Relaxed structures from a DFT study of these cases:
- a layer of atomic O on the Al/Rh-terminated RhAl(110) surface; 5.3 O atoms/nm²
- subsurface interstitial O under the Al/Rh-terminated RhAl(110) surface
- inward diffusion of O at the Al/Rh-terminated RhAl(110) surface
- outward diffusion of O at the Al/Rh-terminated RhAl(110) surface
- the transition state for diffusion of O into the Al/Rh-terminated RhAl(110) surface

They can include metastable forms, forms that only their symmetry keeps from distorting, and reference structures, such as a clean host or a free molecule. Many lattices were held, and may come from another functional. Learned potentials proposed many of the starting structures, and made any amorphous part.

A slab (36 Al, 4 O and 36 Rh atoms), relaxed in rev-vdW-DF2 with the first 24 atoms held:
76
Lattice="8.9631 0 0 -2.9877 8.4505 0 0 0 24.1" pbc="T T F"
Rh 4.482 0 5.5
Al 1.992 0.704 5.5
Rh -0.498 1.408 5.5
Al 5.975 2.113 5.5
Rh 3.486 2.817 5.5
Al 0.996 3.521 5.5
Rh -1.494 4.225 5.5
Al 4.979 4.929 5.5
Rh 2.49 5.634 5.5
Al 0 6.338 5.5
Rh -2.49 7.042 5.5
Al 3.984 7.746 5.5
Al 0 0 7.613
Rh 6.473 0.704 7.613
Al 3.984 1.408 7.613
Rh 1.494 2.113 7.613
Al -0.996 2.817 7.613
Rh 5.477 3.521 7.613
Al 2.988 4.225 7.613
Rh 0.498 4.929 7.613
Al -1.992 5.634 7.613
Rh 4.482 6.338 7.613
Al 1.992 7.042 7.613
Rh -0.498 7.746 7.613
Al 1.992 0.704 9.709
Rh -0.493 1.41 9.72
Al 5.975 2.112 9.706
Rh 3.484 2.817 9.722
Al 0.997 3.521 9.707
Rh 7.467 4.224 9.718
Al 4.98 4.929 9.709
Rh 2.495 5.635 9.72
Al 0 6.337 9.706
Rh 6.471 7.042 9.722
Al 3.985 7.746 9.707
Rh 1.491 8.449 9.718
Rh 6.477 0.703 11.796
Rh 1.492 2.114 11.816
Rh 5.476 3.518 11.807
Rh 0.501 4.928 11.796
Rh 4.48 6.339 11.815
Rh -0.5 7.743 11.807
Al 0 0.008 11.859
Al 3.987 1.405 11.851
Al -0.993 2.813 11.853
Al 2.988 4.233 11.859
Al -1.989 5.63 11.851
Al 1.995 7.039 11.853
Al 1.997 0.706 13.935
Rh -0.502 1.421 13.944
Al 5.989 2.116 13.93
Rh 3.488 2.815 13.896
Al 1.011 3.518 13.939
Rh 7.468 4.221 13.898
Al 4.984 4.931 13.935
Rh 2.486 5.646 13.944
Al 0.014 6.341 13.93
Rh -2.488 7.04 13.896
Al 3.999 7.743 13.939
Rh 1.493 8.446 13.898
Rh 6.431 0.684 15.874
Rh 1.623 2.141 15.913
Rh 5.362 3.467 15.893
Rh 0.456 4.91 15.874
Rh 4.611 6.367 15.913
Rh -0.614 7.693 15.893
Al 8.952 0.007 16.249
Al 3.945 1.402 16.236
Al 2.977 4.233 16.249
Al 6.933 5.627 16.236
Al 7.943 2.708 16.367
Al 1.967 6.933 16.367
O 4.68 0.058 17.176
O -1.296 4.283 17.176
O -0.098 1.475 17.279
O 2.89 5.7 17.279

A slab (36 Al, 4 O and 36 Rh atoms), relaxed in rev-vdW-DF2 with the first 24 atoms held:
76
Lattice="8.9631 0 0 -2.9877 8.4505 0 0 0 24.1" pbc="T T F"
Rh 4.482 0 5.5
Al 1.992 0.704 5.5
Rh -0.498 1.408 5.5
Al 5.975 2.113 5.5
Rh 3.486 2.817 5.5
Al 0.996 3.521 5.5
Rh -1.494 4.225 5.5
Al 4.979 4.929 5.5
Rh 2.49 5.634 5.5
Al 0 6.338 5.5
Rh -2.49 7.042 5.5
Al 3.984 7.746 5.5
Al 0 0 7.613
Rh 6.473 0.704 7.613
Al 3.984 1.408 7.613
Rh 1.494 2.113 7.613
Al -0.996 2.817 7.613
Rh 5.477 3.521 7.613
Al 2.988 4.225 7.613
Rh 0.498 4.929 7.613
Al -1.992 5.634 7.613
Rh 4.482 6.338 7.613
Al 1.992 7.042 7.613
Rh -0.498 7.746 7.613
Rh 4.485 0.002 9.716
Al 1.991 0.704 9.703
Rh 8.462 1.407 9.717
Al 5.976 2.113 9.708
Rh 3.484 2.816 9.723
Al 0.994 3.521 9.707
Rh 7.468 4.226 9.726
Al 4.98 4.929 9.708
Rh 2.493 5.633 9.725
Al 0.002 6.338 9.707
Rh -2.489 7.043 9.722
Al 3.984 7.746 9.708
Rh 6.475 0.705 11.804
Rh 1.487 2.107 11.803
Rh 5.474 3.521 11.816
Rh 0.5 4.93 11.812
Rh 4.487 6.338 11.816
Al 1.992 7.043 11.848
Rh -0.494 7.751 11.799
Al 3.984 1.413 11.851
Al -0.995 2.814 11.853
Al 2.988 4.217 11.855
Al -1.99 5.641 11.855
Al -2.988 8.448 11.854
Rh 4.486 0.003 13.888
Al 1.995 0.707 13.933
Rh 8.457 1.398 13.912
Al 5.976 2.126 13.942
Rh 3.488 2.808 13.94
Al 0.999 3.522 13.926
Rh -1.483 4.232 13.905
Al 4.983 4.93 13.932
Rh 2.484 5.627 13.904
Al 0.001 6.337 13.927
Rh -2.485 7.051 13.937
Al 3.988 7.737 13.937
Rh 6.445 0.694 15.861
Rh 1.466 2.109 15.88
Rh 5.605 3.591 15.908
Rh 0.496 4.929 15.924
Rh 4.365 6.282 15.903
Rh -0.461 7.759 15.879
Al 7.94 2.852 16.225
Al 2.966 4.209 16.246
Al -1.963 5.66 16.246
Al 2.004 6.97 16.225
Al 3.95 1.509 16.337
Al 5.969 8.403 16.335
O 1.461 8.427 17.136
O -0.303 1.51 17.186
O 3.842 3.027 17.279
O 6.142 6.876 17.255

A slab (36 Al, 4 O and 36 Rh atoms), relaxed in rev-vdW-DF2 with the first 24 atoms held:
76
Lattice="8.9631 0 0 -2.9877 8.4505 0 0 0 24.1" pbc="T T F"
Rh 4.482 0 5.5
Al 1.992 0.704 5.5
Rh -0.498 1.408 5.5
Al 5.975 2.113 5.5
Rh 3.486 2.817 5.5
Al 0.996 3.521 5.5
Rh -1.494 4.225 5.5
Al 4.979 4.929 5.5
Rh 2.49 5.634 5.5
Al 0 6.338 5.5
Rh -2.49 7.042 5.5
Al 3.984 7.746 5.5
Al 0 0 7.613
Rh 6.473 0.704 7.613
Al 3.984 1.408 7.613
Rh 1.494 2.113 7.613
Al -0.996 2.817 7.613
Rh 5.477 3.521 7.613
Al 2.988 4.225 7.613
Rh 0.498 4.929 7.613
Al -1.992 5.634 7.613
Rh 4.482 6.338 7.613
Al 1.992 7.042 7.613
Rh -0.498 7.746 7.613
Rh 4.485 0.001 9.708
Al 1.987 0.704 9.707
Rh 8.464 1.409 9.726
Al 5.979 2.115 9.707
Rh 3.482 2.817 9.714
Al 0.992 3.52 9.71
Rh -1.492 4.226 9.73
Al 4.984 4.931 9.711
Rh 2.494 5.635 9.716
Al -0.002 6.336 9.706
Rh 6.472 7.041 9.725
Al 3.99 7.747 9.709
Rh 6.477 0.707 11.804
Al 3.984 1.406 11.824
Rh 1.485 2.112 11.808
Rh 5.48 3.519 11.807
Al 2.992 4.23 11.836
Rh 0.503 4.932 11.813
Rh 4.492 6.343 11.817
Al 1.995 7.044 11.827
Rh -0.501 7.744 11.79
Al 0.003 0.003 11.88
Al -0.992 2.821 11.88
Al -1.988 5.632 11.88
Al 1.985 0.708 13.93
Al 5.988 2.12 13.93
Rh 3.484 2.807 13.863
Al 1.002 3.527 13.95
Al 4.998 4.932 13.945
Rh 2.502 5.648 13.885
Al 0.001 6.33 13.931
Al 3.999 7.753 13.939
Rh 1.483 8.446 13.862
Rh -0.486 1.419 13.957
Rh -1.482 4.231 13.964
Rh -2.478 7.044 13.953
Rh 6.474 0.722 15.878
Rh 1.63 2.149 15.908
Rh 5.397 3.463 15.906
Rh 0.624 4.989 15.909
Rh 4.39 6.315 15.918
Rh -0.475 7.752 15.866
Al 3.004 4.235 16.075
Al 3.981 1.435 16.204
Al 2.03 7.021 16.2
Al 8.946 0.023 16.383
Al 6.949 5.584 16.375
Al 7.924 2.799 16.498
O 1.349 8.394 17.154
O 0.01 1.576 17.281
O -1.01 4.407 17.277
O 6.181 6.933 17.258

A slab (36 Al, 4 O and 36 Rh atoms), relaxed in rev-vdW-DF2 with the first 24 atoms held:
76
Lattice="8.9631 0 0 -2.9877 8.4505 0 0 0 24.1" pbc="T T F"
Rh 4.482 0 5.5
Al 1.992 0.704 5.5
Rh -0.498 1.408 5.5
Al 5.975 2.113 5.5
Rh 3.486 2.817 5.5
Al 0.996 3.521 5.5
Rh -1.494 4.225 5.5
Al 4.979 4.929 5.5
Rh 2.49 5.634 5.5
Al 0 6.338 5.5
Rh -2.49 7.042 5.5
Al 3.984 7.746 5.5
Al 0 0 7.613
Rh 6.473 0.704 7.613
Al 3.984 1.408 7.613
Rh 1.494 2.113 7.613
Al -0.996 2.817 7.613
Rh 5.477 3.521 7.613
Al 2.988 4.225 7.613
Rh 0.498 4.929 7.613
Al -1.992 5.634 7.613
Rh 4.482 6.338 7.613
Al 1.992 7.042 7.613
Rh -0.498 7.746 7.613
Rh 4.481 0 9.72
Al 1.992 0.701 9.701
Rh 8.457 1.404 9.717
Al 5.972 2.11 9.721
Rh 3.493 2.818 9.714
Al 1 3.52 9.703
Rh 7.461 4.227 9.72
Al 4.976 4.931 9.724
Rh 2.497 5.64 9.716
Al 0.001 6.337 9.704
Rh 6.473 7.04 9.721
Al 3.98 7.749 9.727
Rh 1.513 2.1 11.771
Al 7.957 2.83 11.816
Rh 5.46 3.512 11.838
Al 2.989 4.218 11.846
Rh 0.514 4.936 11.786
Rh 4.48 6.342 11.833
Rh -0.499 7.736 11.814
Al 5.971 8.429 11.84
Rh 6.457 0.712 11.856
Al 3.976 1.402 11.851
Al 6.956 5.64 11.858
Al 1.995 7.056 11.851
Rh -0.387 1.451 13.781
Rh 4.471 0 13.94
Al 1.986 0.665 13.94
Rh 3.432 2.795 13.923
Al 1.005 3.546 13.906
Rh -1.505 4.272 13.866
Rh 2.505 5.66 13.894
Al -0.013 6.332 13.916
Rh 6.424 7.034 13.946
Al 5.91 2.142 14.016
Al 4.97 4.894 14.003
Al 3.973 7.777 14.026
O 7.233 1.993 15.341
Rh 1.486 2.084 15.909
Rh 0.499 4.901 15.88
Rh -0.679 7.612 15.928
Rh 4.466 6.35 15.981
Rh 5.13 3.433 16.078
Al 2.862 4.187 16.141
Rh 6.025 0.631 16.223
Al 1.915 6.862 16.234
Al 6.918 5.481 16.299
Al 3.709 1.336 16.364
Al 5.924 8.352 16.401
Al -0.871 2.918 16.702
O -0.14 1.417 17.35
O 1.348 8.264 17.256
O 6.824 3.999 17.353

A slab (36 Al, 4 O and 36 Rh atoms), relaxed in rev-vdW-DF2 with the first 24 atoms held:
76
Lattice="8.9631 0 0 -2.9877 8.4505 0 0 0 24.1" pbc="T T F"
Rh 4.482 0 5.5
Al 1.992 0.704 5.5
Rh -0.498 1.408 5.5
Al 5.975 2.113 5.5
Rh 3.486 2.817 5.5
Al 0.996 3.521 5.5
Rh -1.494 4.225 5.5
Al 4.979 4.929 5.5
Rh 2.49 5.634 5.5
Al 0 6.338 5.5
Rh -2.49 7.042 5.5
Al 3.984 7.746 5.5
Al 0 0 7.613
Rh 6.473 0.704 7.613
Al 3.984 1.408 7.613
Rh 1.494 2.113 7.613
Al -0.996 2.817 7.613
Rh 5.477 3.521 7.613
Al 2.988 4.225 7.613
Rh 0.498 4.929 7.613
Al -1.992 5.634 7.613
Rh 4.482 6.338 7.613
Al 1.992 7.042 7.613
Rh -0.498 7.746 7.613
Rh 4.482 0 9.717
Al 1.991 0.701 9.707
Rh 8.459 1.405 9.716
Al 5.974 2.113 9.718
Rh 3.488 2.816 9.712
Al 0.997 3.522 9.706
Rh 7.466 4.229 9.723
Al 4.98 4.932 9.72
Rh 2.495 5.638 9.714
Al 0 6.339 9.709
Rh -2.488 7.041 9.723
Al 3.985 7.746 9.72
Rh 6.459 0.703 11.836
Al 3.978 1.402 11.843
Rh 1.499 2.109 11.78
Al 7.955 2.833 11.826
Rh 5.464 3.517 11.819
Al 2.992 4.224 11.838
Rh 0.509 4.939 11.802
Rh 4.482 6.34 11.821
Al 1.994 7.05 11.842
Rh -0.501 7.739 11.814
Al 6.96 5.632 11.88
Al 5.972 8.438 11.852
Rh -0.441 1.473 13.812
Rh 3.463 2.806 13.893
Al 1.003 3.539 13.919
Rh 7.448 4.216 13.907
Rh 2.522 5.662 13.895
Al -0.025 6.314 13.943
Rh 6.44 7.046 13.927
Rh 1.468 8.432 13.915
Al 1.98 0.683 13.956
Al 5.95 2.106 13.987
Al 4.989 4.921 14.001
Al 3.984 7.765 14.009
O 7.865 1.429 15.818
Rh 1.618 2.146 15.94
Rh 0.565 4.896 15.903
Rh -0.7 7.633 15.931
Rh 5.303 3.402 15.982
Rh 4.54 6.411 16.007
Al 3.005 4.238 16.094
Rh 6.119 0.592 16.167
Al 1.946 6.866 16.204
Al 3.815 1.391 16.28
Al 6.988 5.417 16.294
Al 0.015 0.13 16.633
Al -0.654 2.872 16.926
O 1.384 8.321 17.15
O 6.932 3.915 17.356
O 0.344 1.583 17.726

A slab (36 Al, 4 O and 36 Rh atoms), relaxed in rev-vdW-DF2 with the first 24 atoms held:
76
Lattice="8.9631 0 0 -2.9877 8.4505 0 0 0 24.1" pbc="T T F"
Rh 4.482 0 5.5
Al 1.992 0.704 5.5
Rh -0.498 1.408 5.5
Al 5.975 2.113 5.5
Rh 3.486 2.817 5.5
Al 0.996 3.521 5.5
Rh -1.494 4.225 5.5
Al 4.979 4.929 5.5
Rh 2.49 5.634 5.5
Al 0 6.338 5.5
Rh -2.49 7.042 5.5
Al 3.984 7.746 5.5
Al 0 0 7.613
Rh 6.473 0.704 7.613
Al 3.984 1.408 7.613
Rh 1.494 2.113 7.613
Al -0.996 2.817 7.613
Rh 5.477 3.521 7.613
Al 2.988 4.225 7.613
Rh 0.498 4.929 7.613
Al -1.992 5.634 7.613
Rh 4.482 6.338 7.613
Al 1.992 7.042 7.613
Rh -0.498 7.746 7.613
Rh 4.484 0.002 9.704
Al 1.983 0.706 9.707
Rh -0.499 1.411 9.724
Al 5.978 2.115 9.72
Rh 3.487 2.823 9.716
Al 0.995 3.519 9.713
Rh 7.467 4.222 9.726
Al 4.985 4.931 9.724
Rh 2.497 5.629 9.715
Al -0.005 6.332 9.703
Rh 6.465 7.038 9.715
Al 3.989 7.748 9.72
Rh 6.478 0.711 11.829
Al 3.974 1.429 11.805
Rh 1.496 2.121 11.817
Rh 5.488 3.525 11.835
Rh 0.501 4.923 11.808
Rh 4.502 6.342 11.825
Al 2.004 7.022 11.793
Rh -0.525 7.733 11.764
Al -0.002 0.003 11.863
Al -0.995 2.82 11.873
Al 3.003 4.226 11.873
Al 6.974 5.624 11.873
Rh 1.384 8.402 13.716
Rh -0.483 1.424 13.916
Rh 3.51 2.794 13.913
Rh 2.525 5.676 13.875
Al -0.015 6.316 13.93
Rh 6.473 7.027 13.94
Al 1.973 0.701 13.953
Al 5.98 2.122 14.003
Al 1.014 3.543 13.965
Rh -1.479 4.214 13.99
Al 4.98 4.927 14.016
Al 3.999 7.77 13.989
O 5.091 0.241 15.613
Rh 1.637 2.149 15.922
Rh 0.68 5.064 15.928
Rh 5.383 3.443 16.011
Rh 4.457 6.433 16.007
Rh -0.603 7.674 15.951
Rh 6.858 0.91 16.148
Al 3.043 4.253 16.098
Al 6.946 5.657 16.274
Al -2.845 8.396 16.326
Al -0.838 3.115 16.442
Al 3.928 1.342 16.599
Al 1.958 7.143 16.644
O -0.335 1.52 17.172
O 7.023 4.21 17.34
O 0.836 8.241 17.591

A slab (36 Al, 4 O and 36 Rh atoms), relaxed in rev-vdW-DF2 with the first 24 atoms held:
76
Lattice="8.9631 0 0 -2.9877 8.4505 0 0 0 24.1" pbc="T T F"
Rh 4.482 0 5.5
Al 1.992 0.704 5.5
Rh -0.498 1.408 5.5
Al 5.975 2.113 5.5
Rh 3.486 2.817 5.5
Al 0.996 3.521 5.5
Rh -1.494 4.225 5.5
Al 4.979 4.929 5.5
Rh 2.49 5.634 5.5
Al 0 6.338 5.5
Rh -2.49 7.042 5.5
Al 3.984 7.746 5.5
Al 0 0 7.613
Rh 6.473 0.704 7.613
Al 3.984 1.408 7.613
Rh 1.494 2.113 7.613
Al -0.996 2.817 7.613
Rh 5.477 3.521 7.613
Al 2.988 4.225 7.613
Rh 0.498 4.929 7.613
Al -1.992 5.634 7.613
Rh 4.482 6.338 7.613
Al 1.992 7.042 7.613
Rh -0.498 7.746 7.613
Rh 4.478 0.009 9.712
Al 1.975 0.71 9.726
Rh 8.453 1.4 9.731
Al 5.969 2.121 9.725
Rh 3.481 2.803 9.724
Al 1.005 3.496 9.68
Al 4.981 4.915 9.725
Rh 2.542 5.638 9.674
Al -0.006 6.357 9.683
Rh 6.462 7.046 9.734
Al 3.978 7.745 9.718
Rh 7.463 4.222 9.753
Rh 0.678 4.957 11.616
Rh 6.436 0.699 11.822
Rh 1.44 2.121 11.847
Al 6.86 5.662 11.842
Al 1.981 7.071 11.841
Rh -0.515 7.776 11.806
Al 3.937 1.404 11.862
Al 7.929 2.805 11.885
Rh 5.462 3.5 11.881
Al 3.005 4.2 11.856
Rh 4.454 6.334 11.851
Al 5.947 8.443 11.912
O -0.823 5.16 13.027
Rh 8.388 1.414 13.94
Rh 3.395 2.786 13.935
Rh 2.418 5.626 13.897
Al 1.888 0.662 13.991
Al 5.81 2.037 14.015
Al 0.899 3.502 14.005
Al 4.866 4.89 14.044
Rh 6.321 7.045 14.037
Al 3.897 7.73 13.979
Rh 1.406 8.42 13.953
Al -0.047 6.4 14.087
Rh 7.177 3.976 14.404
Rh 6.409 0.69 15.932
Rh 1.511 2.125 15.967
Rh 0.482 4.934 15.99
Rh 4.366 6.337 16.012
Rh -0.769 7.654 16.038
Rh 5.143 3.411 16.119
Al 2.853 4.252 16.152
Al 8.87 0.01 16.302
Al 3.861 1.297 16.308
Al 1.904 7.054 16.269
Al 6.835 5.58 16.472
Al 7.884 2.953 16.681
O 8.093 1.293 17.301
O 1.051 8.257 17.305
O 6.751 4.088 17.504

A slab (36 Al, 4 O and 36 Rh atoms), relaxed in rev-vdW-DF2 with the first 24 atoms held:
76
Lattice="8.9631 0 0 -2.9877 8.4505 0 0 0 24.1" pbc="T T F"
Rh 4.482 0 5.5
Al 1.992 0.704 5.5
Rh -0.498 1.408 5.5
Al 5.975 2.113 5.5
Rh 3.486 2.817 5.5
Al 0.996 3.521 5.5
Rh -1.494 4.225 5.5
Al 4.979 4.929 5.5
Rh 2.49 5.634 5.5
Al 0 6.338 5.5
Rh -2.49 7.042 5.5
Al 3.984 7.746 5.5
Al 0 0 7.613
Rh 6.473 0.704 7.613
Al 3.984 1.408 7.613
Rh 1.494 2.113 7.613
Al -0.996 2.817 7.613
Rh 5.477 3.521 7.613
Al 2.988 4.225 7.613
Rh 0.498 4.929 7.613
Al -1.992 5.634 7.613
Rh 4.482 6.338 7.613
Al 1.992 7.042 7.613
Rh -0.498 7.746 7.613
Al 2.002 0.675 9.678
Rh -0.498 1.407 9.746
Al 5.975 2.099 9.719
Rh 3.537 2.82 9.67
Al 0.991 3.543 9.683
Rh 7.449 4.232 9.735
Al 4.97 4.932 9.727
Rh 2.495 5.643 9.715
Al -0.016 6.343 9.722
Rh 6.455 7.032 9.741
Al 3.981 7.754 9.733
Rh 1.491 8.435 9.72
Rh 1.677 2.129 11.61
Al 4.002 1.38 11.843
Al 7.833 2.852 11.813
Rh 0.487 4.977 11.792
Rh -0.556 7.749 11.845
Rh 6.46 0.694 11.868
Rh 5.433 3.516 11.857
Al 2.976 4.253 11.856
Al 6.943 5.626 11.928
Rh 4.444 6.335 11.861
Al 1.956 7.044 11.857
Al 5.939 8.448 11.9
O 0.17 2.42 12.982
Rh 3.392 2.776 13.904
Rh 1.404 8.414 13.924
Al 1.917 0.675 14.001
Al 5.855 2.084 14.039
Al 4.906 4.91 14.019
Rh 2.419 5.632 13.955
Al -0.09 6.302 13.982
Rh 6.376 7.061 13.973
Al 3.886 7.704 14.037
Al 0.985 3.588 14.087
Rh 7.331 4.244 14.056
Rh 8.176 1.307 14.388
Rh 1.493 2.093 15.995
Rh 5.26 3.413 16.016
Rh 0.49 4.949 16.009
Rh 4.412 6.305 16.039
Rh -0.727 7.655 15.966
Rh 6.247 0.588 16.082
Al 2.906 4.202 16.18
Al 3.821 1.372 16.285
Al 6.834 5.529 16.345
Al 1.892 6.934 16.29
Al 5.82 8.417 16.484
Al 7.794 2.675 16.659
O 1.3 8.358 17.239
O -1.188 4.338 17.331
O -0.063 1.495 17.462

A slab (36 Al, 4 O and 36 Rh atoms), relaxed in rev-vdW-DF2 with the first 24 atoms held:
76
Lattice="8.9631 0 0 -2.9877 8.4505 0 0 0 24.1" pbc="T T F"
Rh 4.482 0 5.5
Al 1.992 0.704 5.5
Rh -0.498 1.408 5.5
Al 5.975 2.113 5.5
Rh 3.486 2.817 5.5
Al 0.996 3.521 5.5
Rh -1.494 4.225 5.5
Al 4.979 4.929 5.5
Rh 2.49 5.634 5.5
Al 0 6.338 5.5
Rh -2.49 7.042 5.5
Al 3.984 7.746 5.5
Al 0 0 7.613
Rh 6.473 0.704 7.613
Al 3.984 1.408 7.613
Rh 1.494 2.113 7.613
Al -0.996 2.817 7.613
Rh 5.477 3.521 7.613
Al 2.988 4.225 7.613
Rh 0.498 4.929 7.613
Al -1.992 5.634 7.613
Rh 4.482 6.338 7.613
Al 1.992 7.042 7.613
Rh -0.498 7.746 7.613
Al 2.001 0.683 9.683
Rh -0.49 1.411 9.694
Al 5.987 2.096 9.728
Rh 3.548 2.837 9.675
Al 0.996 3.546 9.682
Rh 7.458 4.229 9.747
Al 4.979 4.934 9.731
Rh 2.488 5.645 9.733
Al -0.014 6.331 9.735
Rh 6.462 7.03 9.744
Al 3.979 7.759 9.734
Rh 1.474 8.431 9.705
Rh 1.705 2.19 11.626
Al 4.001 1.389 11.849
Rh 0.488 4.9 11.849
Rh -0.541 7.753 11.845
Rh 6.388 0.666 11.851
Al 7.888 2.853 11.87
Rh 5.457 3.511 11.861
Al 3.002 4.256 11.862
Al 6.956 5.627 11.935
Rh 4.454 6.335 11.871
Al 1.951 7.025 11.867
Al 5.935 8.376 11.872
O 0.015 1.593 12.629
Rh 3.401 2.779 13.925
Rh 1.41 8.41 13.936
Al 1.931 0.67 14.016
Al 5.874 2.076 14.041
Al 0.944 3.511 14.02
Rh 7.423 4.188 14.003
Al 4.938 4.901 14.015
Rh 2.441 5.627 13.961
Al -0.073 6.301 13.989
Rh 6.389 7.047 14.006
Al 3.898 7.722 14.054
Rh 8.205 1.368 14.503
Rh 1.535 2.103 16.003
Rh 5.305 3.426 16.01
Rh 0.525 4.935 15.991
Rh 4.443 6.31 16.044
Rh -0.702 7.649 15.978
Rh 6.264 0.624 16.129
Al 2.94 4.205 16.157
Al 3.852 1.38 16.286
Al 6.869 5.522 16.345
Al 1.924 6.928 16.279
Al 5.853 8.42 16.555
Al 7.836 2.633 16.739
O 1.294 8.339 17.224
O -1.144 4.325 17.317
O 0.044 1.502 17.526

A slab (36 Al, 4 O and 36 Rh atoms), relaxed in rev-vdW-DF2 with the first 24 atoms held:
76
Lattice="8.9631 0 0 -2.9877 8.4505 0 0 0 24.1" pbc="T T F"
Rh 4.482 0 5.5
Al 1.992 0.704 5.5
Rh -0.498 1.408 5.5
Al 5.975 2.113 5.5
Rh 3.486 2.817 5.5
Al 0.996 3.521 5.5
Rh -1.494 4.225 5.5
Al 4.979 4.929 5.5
Rh 2.49 5.634 5.5
Al 0 6.338 5.5
Rh -2.49 7.042 5.5
Al 3.984 7.746 5.5
Al 0 0 7.613
Rh 6.473 0.704 7.613
Al 3.984 1.408 7.613
Rh 1.494 2.113 7.613
Al -0.996 2.817 7.613
Rh 5.477 3.521 7.613
Al 2.988 4.225 7.613
Rh 0.498 4.929 7.613
Al -1.992 5.634 7.613
Rh 4.482 6.338 7.613
Al 1.992 7.042 7.613
Rh -0.498 7.746 7.613
Rh 4.479 -0.001 9.713
Al 1.986 0.704 9.711
Rh -0.494 1.409 9.721
Al 5.979 2.114 9.705
Rh 3.483 2.816 9.714
Al 0.993 3.519 9.71
Rh -1.493 4.226 9.729
Al 4.983 4.933 9.711
Rh 2.491 5.633 9.714
Al -0.004 6.336 9.71
Rh -2.488 7.041 9.729
Al 3.991 7.744 9.709
Rh 6.478 0.706 11.79
Al 3.979 1.406 11.83
Rh 1.487 2.113 11.812
Rh 5.479 3.519 11.803
Al 2.991 4.23 11.838
Rh 0.503 4.93 11.811
Rh 4.484 6.338 11.82
Al 1.997 7.042 11.825
Rh -0.501 7.744 11.81
Al 8.96 0.005 11.88
Al -0.993 2.817 11.873
Al 6.971 5.626 11.881
Al 1.983 0.705 13.938
Rh -0.495 1.415 13.95
Al 5.976 2.117 13.902
Rh 3.478 2.827 13.867
Rh 2.508 5.653 13.898
Al 0 6.33 13.928
Rh 6.465 7.033 13.927
Rh 1.5 8.434 13.875
Al 0.988 3.529 13.963
Rh -1.489 4.23 13.958
Al 4.996 4.92 13.971
Al 4 7.75 13.952
Rh 6.42 0.763 15.91
Rh 1.627 2.166 15.911
Rh 5.359 3.366 15.95
Rh 0.649 5.018 15.925
Rh -0.636 7.671 15.877
Rh 4.547 6.37 15.98
Al 3.042 4.257 16.076
Al 3.884 1.321 16.181
Al 2.051 7.072 16.182
Al 8.925 0.09 16.334
Al 6.952 5.503 16.321
Al -0.746 2.895 17.161
O 1.216 8.315 17.184
O 6.585 2.316 17.293
O -0.849 4.636 17.425
O 0.276 1.492 17.464

A slab (36 Al, 4 O and 36 Rh atoms), relaxed in rev-vdW-DF2 with the first 24 atoms held:
76
Lattice="8.9631 0 0 -2.9877 8.4505 0 0 0 24.1" pbc="T T F"
Rh 4.482 0 5.5
Al 1.992 0.704 5.5
Rh -0.498 1.408 5.5
Al 5.975 2.113 5.5
Rh 3.486 2.817 5.5
Al 0.996 3.521 5.5
Rh -1.494 4.225 5.5
Al 4.979 4.929 5.5
Rh 2.49 5.634 5.5
Al 0 6.338 5.5
Rh -2.49 7.042 5.5
Al 3.984 7.746 5.5
Al 0 0 7.613
Rh 6.473 0.704 7.613
Al 3.984 1.408 7.613
Rh 1.494 2.113 7.613
Al -0.996 2.817 7.613
Rh 5.477 3.521 7.613
Al 2.988 4.225 7.613
Rh 0.498 4.929 7.613
Al -1.992 5.634 7.613
Rh 4.482 6.338 7.613
Al 1.992 7.042 7.613
Rh -0.498 7.746 7.613
Rh 4.477 0 9.716
Al 1.991 0.706 9.72
Rh -0.495 1.408 9.71
Al 5.974 2.112 9.705
Rh 3.481 2.815 9.717
Al 0.996 3.52 9.718
Rh -1.492 4.229 9.721
Al 4.98 4.928 9.707
Rh 2.487 5.633 9.72
Al 0.002 6.339 9.721
Rh -2.483 7.041 9.725
Al 3.984 7.744 9.702
Rh 6.464 0.691 11.778
Rh 1.48 2.115 11.83
Al -0.998 2.824 11.824
Rh 5.472 3.515 11.797
Al 2.992 4.228 11.841
Rh 0.504 4.927 11.835
Rh 4.483 6.335 11.805
Al 1.987 7.05 11.85
Rh -0.486 7.751 11.831
Al -2.978 8.435 11.842
Al 3.98 1.401 11.852
Al -1.991 5.64 11.864
Rh 8.381 1.362 13.818
Al 5.926 2.101 13.948
Rh 3.481 2.826 13.867
Rh 7.414 4.239 13.893
Al 4.994 4.944 13.936
Rh 2.516 5.66 13.908
Rh -2.467 7.058 13.93
Al 3.99 7.729 13.92
Rh 1.496 8.446 13.941
Al 1.992 0.716 14.007
Al 1.069 3.565 13.984
Al 0 6.335 13.973
O -0.088 2.929 15.264
Rh 6.537 0.69 15.894
Rh 5.393 3.476 15.929
Rh 4.549 6.372 15.942
Rh 0.718 5.109 16.011
Rh -0.591 7.7 15.979
Rh 1.915 2.186 16.071
Al 3.085 4.359 16.158
Al 6.941 5.577 16.33
Al 2.091 7.084 16.325
Al -2.911 8.415 16.326
Al 4.136 1.326 16.405
Al 7.742 2.867 16.697
O 8.25 1.256 17.278
O -0.95 4.517 17.337
O 1.135 8.234 17.33
